Relaxed structures from a DFT study of gaseous SiCl2(OH2); name: aquadichlorosilicon

They can include metastable forms and fragments. An ion may have rearranged or come apart. Learned potentials proposed many of the starting structures.

The neutral form of SiCl2(OH2) (2 Cl, 2 H, 1 O and 1 Si atoms, singlet), relaxed in ωB97X-D3(BJ):
6
pbc="F F F"
Si -0.662 -0.089 1.146
Cl 1.062 1.145 1.386
Cl -1.76 1.099 -0.246
O 0.306 -0.964 -0.502
H -0.146 -0.606 -1.282
H 1.199 -0.586 -0.502

The cation of SiCl2(OH2) (2 Cl, 2 H, 1 O and 1 Si atoms, charge +1, doublet), relaxed in ωB97X-D3(BJ):
6
pbc="F F F"
Si -0.503 0.312 0.84
Cl 1.081 1.336 1.486
Cl -1.868 1.281 -0.242
O 0.293 -0.724 -0.475
H -0.202 -1.135 -1.204
H 1.199 -1.069 -0.404

The anion of SiCl2(OH2) (2 Cl, 2 H, 1 O and 1 Si atoms, charge -1, doublet), relaxed in ωB97X-D3(BJ):
6
pbc="F F F"
Si -1.103 0.494 1.961
Cl 1.05 0.786 1.506
Cl -1.864 0.722 -0.111
O 0.81 -0.888 -1.417
H -0.096 -0.56 -1.339
H 1.203 -0.554 -0.6

The cation of SiCl(OH2) (1 Cl, 2 H, 1 O and 1 Si atoms, charge +1, singlet), relaxed in ωB97X-D3(BJ):
5
pbc="F F F"
Si 0.777 -1.153 -0.213
Cl -1.091 -1.864 -0.04
O 0.21 0.659 0.037
H 0.815 1.42 0.036
H -0.711 0.938 0.18

The anion of SiCl(OH2) (1 Cl, 2 H, 1 O and 1 Si atoms, charge -1, triplet), relaxed in ωB97X-D3(BJ):
5
pbc="F F F"
Si -1.533 0.097 -1.463
Cl -1.65 0.887 0.629
O 1.441 -0.439 0.394
H 0.991 -0.558 -0.458
H 0.751 0.013 0.898
